Relaxed structures: P63/mmc Dy(10-11) on I-42d AgAlSe2(101)

5 cells of Dy(10-11) on 3 of AgAlSe2(101), with [1-543] along [1-3-1]; the film is strained by −0.9% and −2.8% in the plane and +1.2% along its normal. The learned potential PET-MAD placed the film on the substrate, for up to three pairs of terminations. DFT then relaxed up to 6 Å on each side of the interface, with the rest of the substrate held and the rest of the film rigid, and the same atoms of each slab alone.

The interface (Ag24Al24Dy50Se48), relaxed in r2SCAN+rVV10:
146
Lattice="8.9642 6.2045 0 -8.9642 6.2045 0 0 0 46.08" pbc="T T F"
Se -7.383 6.733 6.682
Se -1.407 6.733 6.682
Se 4.569 6.733 6.682
Se -4.319 4.367 7.506
Se 1.657 4.367 7.506
Se -1.331 10.572 7.506
Al 2.615 2.254 7.79
Al -0.373 8.458 7.79
Al 5.603 8.458 7.79
Al -2.96 6.144 8.342
Al 3.016 6.144 8.342
Al 0.028 12.348 8.342
Se -1.349 1.885 8.929
Se -4.338 8.09 8.929
Se 1.639 8.09 8.929
Ag 0.173 3.979 9.635
Ag -2.815 10.183 9.635
Ag 3.161 10.183 9.635
Se -7.697 5.691 10.361
Se -1.721 5.691 10.361
Se 4.255 5.691 10.361
Ag -5.964 7.609 10.948
Ag 0.012 7.609 10.948
Ag 5.988 7.609 10.948
Se -4.482 3.408 11.852
Se 1.494 3.408 11.852
Se -1.494 9.613 11.852
Al -2.988 5.214 12.316
Al 2.988 5.214 12.316
Al 0 11.418 12.316
Se -1.276 0.92 12.97
Se -4.264 7.125 12.97
Se 1.712 7.125 12.97
Al 0 2.831 13.625
Al -2.988 9.036 13.625
Al 2.988 9.036 13.625
Se -1.494 4.637 14.089
Se 4.482 4.637 14.089
Se 1.494 10.842 14.089
Ag -5.976 6.653 14.934
Ag 0 6.653 14.934
Ag 5.976 6.653 14.934
Se 1.276 2.359 15.589
Se -1.712 8.564 15.589
Se 4.264 8.564 15.589
Ag -2.988 4.27 16.244
Ag 2.988 4.27 16.244
Ag 0 10.475 16.244
Se -4.482 6.286 17.089
Se 1.494 6.286 17.089
Se 7.47 6.286 17.089
Al 0 1.887 17.553
Al -2.988 8.092 17.553
Al 2.988 8.092 17.553
Se -1.276 3.798 18.208
Se 4.7 3.798 18.208
Se 1.712 10.003 18.208
Al -5.976 5.709 18.862
Al 0 5.709 18.862
Al 5.976 5.709 18.862
Se 1.494 1.311 19.326
Se -1.494 7.515 19.326
Se 4.482 7.515 19.326
Ag -2.988 3.326 20.172
Ag 2.988 3.326 20.172
Ag 0 9.531 20.172
Se -4.7 5.237 20.826
Se 1.276 5.237 20.826
Se 7.252 5.237 20.826
Ag -0.002 0.938 21.475
Ag 2.972 7.189 21.453
Ag -2.682 6.905 21.639
Se -4.27 9.001 22.173
Se 1.424 9.117 22.325
Se -1.568 2.881 22.4
Al -6.03 4.699 22.727
Al -0.076 4.734 22.737
Al 5.986 4.747 22.786
Se -7.31 6.559 23.459
Se 4.554 6.562 23.468
Se -1.174 6.615 23.793
Al -5.791 8.34 23.869
Al -3.2 2.34 24.079
Se 1.763 4.032 24.094
Al 0.332 8.657 24.494
Se -4.564 4.248 24.605
Se -1.442 10.541 24.581
Ag 2.733 5.929 25.679
Ag 1.283 11.281 25.874
Ag -0.08 4.436 25.955
Ag 5.133 4.594 25.969
Se -4.822 7.993 26.07
Dy -2.75 5.97 26.309
Ag 2.232 8.562 26.258
Se -2.742 1.998 26.423
Ag 0.669 1.713 26.477
Dy 7.675 5.911 27.222
Se -1.29 8.068 27.365
Dy 2.419 3.668 27.914
Dy 0.8 6.43 27.929
Dy -6.227 6.451 28.111
Dy 4.369 6.596 28.074
Dy -4.707 3.53 28.22
Dy -1.248 3.409 28.419
Dy 0.671 9.811 28.441
Dy -3.301 9.481 28.468
Dy 0.603 1.637 30.478
Dy -1.211 7.87 30.549
Dy 2.361 7.971 30.644
Dy -3.174 5.21 30.713
Dy -5.032 8.013 30.835
Dy 5.865 8.005 30.803
Dy -1.362 11.302 30.856
Dy 0.548 4.969 31.035
Dy 3.982 5.074 31.057
Dy -6.647 5.018 31.158
Dy -1.289 3.229 33.328
Dy 2.297 3.229 33.328
Dy -3.082 9.434 33.328
Dy 0.504 9.434 33.328
Dy 4.09 9.434 33.328
Dy 0.504 0.376 33.788
Dy -4.875 6.581 33.788
Dy -1.289 6.581 33.788
Dy 2.297 6.581 33.788
Dy 5.883 6.581 33.788
Dy -6.664 4.716 36.162
Dy -3.078 4.716 36.162
Dy 0.507 4.716 36.162
Dy 4.093 4.716 36.162
Dy -1.286 10.921 36.162
Dy -1.287 1.852 36.64
Dy 2.299 1.852 36.64
Dy -3.08 8.056 36.64
Dy 0.506 8.056 36.64
Dy 4.092 8.056 36.64
Dy -8.456 6.159 38.836
Dy -4.87 6.159 38.836
Dy -1.285 6.159 38.836
Dy 2.301 6.159 38.836
Dy 5.887 6.159 38.836
Dy -3.081 3.284 39.317
Dy 0.504 3.284 39.317
Dy 4.09 3.284 39.317
Dy -1.288 9.489 39.317
Dy 2.297 9.489 39.317

The strained slab of P63/mmc Dy(10-11) alone (Dy50), relaxed in r2SCAN+rVV10:
50
Lattice="8.9642 6.2045 0 -8.9642 6.2045 0 0 0 25.6" pbc="T T F"
Dy -3.066 6.347 7.199
Dy 0.519 6.348 7.198
Dy 4.106 6.35 7.197
Dy 7.691 6.346 7.2
Dy -6.652 6.352 7.196
Dy -4.862 3.512 7.624
Dy -1.275 3.511 7.622
Dy 2.311 3.512 7.627
Dy -3.069 9.716 7.622
Dy 0.519 9.716 7.623
Dy 0.518 1.621 9.786
Dy -4.86 7.825 9.785
Dy -1.275 7.827 9.784
Dy 2.311 7.824 9.785
Dy 5.896 7.826 9.784
Dy -6.654 4.945 10.273
Dy -3.067 4.945 10.275
Dy 0.517 4.945 10.274
Dy 4.104 4.945 10.274
Dy -1.276 11.149 10.275
Dy -1.274 3.081 12.567
Dy 2.311 3.081 12.567
Dy -3.067 9.286 12.567
Dy 0.518 9.286 12.567
Dy 4.104 9.286 12.567
Dy -8.446 6.433 13.028
Dy -4.86 6.433 13.028
Dy -1.274 6.433 13.028
Dy 2.311 6.433 13.028
Dy 5.897 6.433 13.028
Dy -3.064 4.568 15.401
Dy 0.522 4.568 15.401
Dy 4.107 4.568 15.401
Dy -1.271 10.773 15.401
Dy 2.314 10.773 15.401
Dy -1.272 1.704 15.88
Dy 2.313 1.704 15.88
Dy -3.065 7.908 15.88
Dy 0.52 7.908 15.88
Dy 4.106 7.908 15.88
Dy -8.441 6.011 18.075
Dy -4.856 6.011 18.075
Dy -1.27 6.011 18.075
Dy 2.315 6.011 18.075
Dy 5.901 6.011 18.075
Dy -3.067 3.136 18.557
Dy 0.519 3.136 18.557
Dy 4.104 3.136 18.557
Dy -1.274 9.341 18.557
Dy 2.312 9.341 18.557

The interface (Ag24Al24Dy50Se48), relaxed in r2SCAN+rVV10:
146
Lattice="8.9642 6.2045 0 -8.9642 6.2045 0 0 0 46.08" pbc="T T F"
Se -2.108 2.917 6.54
Se 3.868 2.917 6.54
Se 0.88 9.122 6.54
Ag -0.241 1.438 7.136
Ag -3.229 7.642 7.136
Ag 2.747 7.642 7.136
Ag -0.334 4.197 7.914
Ag 5.642 4.197 7.914
Ag 2.654 10.402 7.914
Se -7.333 6.631 8.401
Se -1.357 6.631 8.401
Se 4.619 6.631 8.401
Al -2.907 2.38 8.685
Al 3.069 2.38 8.685
Al 0.081 8.584 8.685
Se -4.24 4.245 9.463
Se 1.736 4.245 9.463
Se -1.252 10.45 9.463
Al -2.987 6.187 10.108
Al 2.989 6.187 10.108
Al 0.001 12.392 10.108
Se -1.502 1.778 10.563
Se -4.49 7.982 10.563
Se 1.486 7.982 10.563
Ag 0 3.775 11.409
Ag -2.988 9.979 11.409
Ag 2.988 9.979 11.409
Se -7.688 5.686 12.063
Se -1.712 5.686 12.063
Se 4.264 5.686 12.063
Ag -5.976 7.597 12.718
Ag 0 7.597 12.718
Ag 5.976 7.597 12.718
Se -4.482 3.408 13.564
Se 1.494 3.408 13.564
Se -1.494 9.613 13.564
Al -2.988 5.214 14.027
Al 2.988 5.214 14.027
Al 0 11.418 14.027
Se -1.276 0.92 14.682
Se -4.264 7.125 14.682
Se 1.712 7.125 14.682
Al 0 2.831 15.337
Al -2.988 9.036 15.337
Al 2.988 9.036 15.337
Se -1.494 4.637 15.801
Se 4.482 4.637 15.801
Se 1.494 10.842 15.801
Ag -5.976 6.653 16.646
Ag 0 6.653 16.646
Ag 5.976 6.653 16.646
Se 1.276 2.359 17.301
Se -1.712 8.564 17.301
Se 4.264 8.564 17.301
Ag -2.988 4.27 17.956
Ag 2.988 4.27 17.956
Ag 0 10.475 17.956
Se -4.482 6.286 18.801
Se 1.494 6.286 18.801
Se 7.47 6.286 18.801
Al 0 1.887 19.265
Al -2.988 8.092 19.265
Al 2.988 8.092 19.265
Se -1.276 3.798 19.92
Se 4.7 3.798 19.92
Se 1.712 10.003 19.92
Al -5.976 5.709 20.574
Al 0 5.709 20.574
Al 5.976 5.709 20.574
Se 1.494 1.311 21.038
Se -1.494 7.515 21.038
Se 4.482 7.515 21.038
Ag 2.874 3.387 21.733
Ag -3.081 3.387 21.823
Ag -0.134 9.64 21.826
Se -4.683 5.326 22.518
Se 1.312 5.288 22.554
Se 7.315 5.459 22.571
Ag -3.228 7.437 23.039
Ag 2.992 7.284 23.243
Ag 0.432 0.994 23.498
Se -1.472 2.807 23.82
Se 4.404 3.234 23.953
Se 1.497 9.336 23.954
Al -0.203 4.749 24.344
Al -5.866 4.804 24.537
Al 6.016 4.884 24.494
Se -1.271 6.835 24.741
Se 4.603 6.703 25.363
Se -6.794 6.823 25.534
Al -2.599 2.218 25.905
Al 0.526 8.169 25.851
Se -4.004 4.378 26.015
Al -4.694 8.443 26.125
Se -1.458 10.486 26.332
Se 0.565 4.275 26.603
Dy -1.546 6.245 27.53
Dy -8.595 6.168 27.731
Dy 2.266 6.287 27.832
Dy 5.905 6.211 27.993
Dy -4.998 6.216 28.095
Dy 4.112 9.138 28.376
Dy 2.329 2.934 28.543
Dy -3.105 9.089 28.538
Dy -1.276 2.9 28.571
Dy 0.44 9.102 28.659
Dy -6.671 4.762 30.679
Dy 4.068 4.789 30.694
Dy -3.15 4.756 30.753
Dy 0.517 4.766 30.79
Dy -1.347 10.978 30.851
Dy 0.504 1.359 31.027
Dy -1.314 7.537 31.044
Dy 2.319 7.607 31.111
Dy 5.847 7.634 31.15
Dy -4.881 7.655 31.203
Dy -1.305 3.237 33.437
Dy 2.281 3.237 33.437
Dy -3.098 9.441 33.437
Dy 0.488 9.441 33.437
Dy 4.074 9.441 33.437
Dy -6.683 6.09 33.898
Dy -3.098 6.09 33.898
Dy 0.488 6.09 33.898
Dy 4.074 6.09 33.898
Dy 7.66 6.09 33.898
Dy 0.491 1.75 36.271
Dy -4.887 7.954 36.271
Dy -1.301 7.954 36.271
Dy 2.284 7.954 36.271
Dy 5.87 7.954 36.271
Dy -4.888 4.614 36.75
Dy -1.303 4.614 36.75
Dy 2.283 4.614 36.75
Dy 5.869 4.614 36.75
Dy 0.49 10.819 36.75
Dy -6.679 6.512 38.945
Dy -3.093 6.512 38.945
Dy 0.492 6.512 38.945
Dy 4.078 6.512 38.945
Dy 7.664 6.512 38.945
Dy -3.097 3.182 39.427
Dy 0.488 3.182 39.427
Dy 4.074 3.182 39.427
Dy -1.304 9.386 39.427
Dy 2.281 9.386 39.427
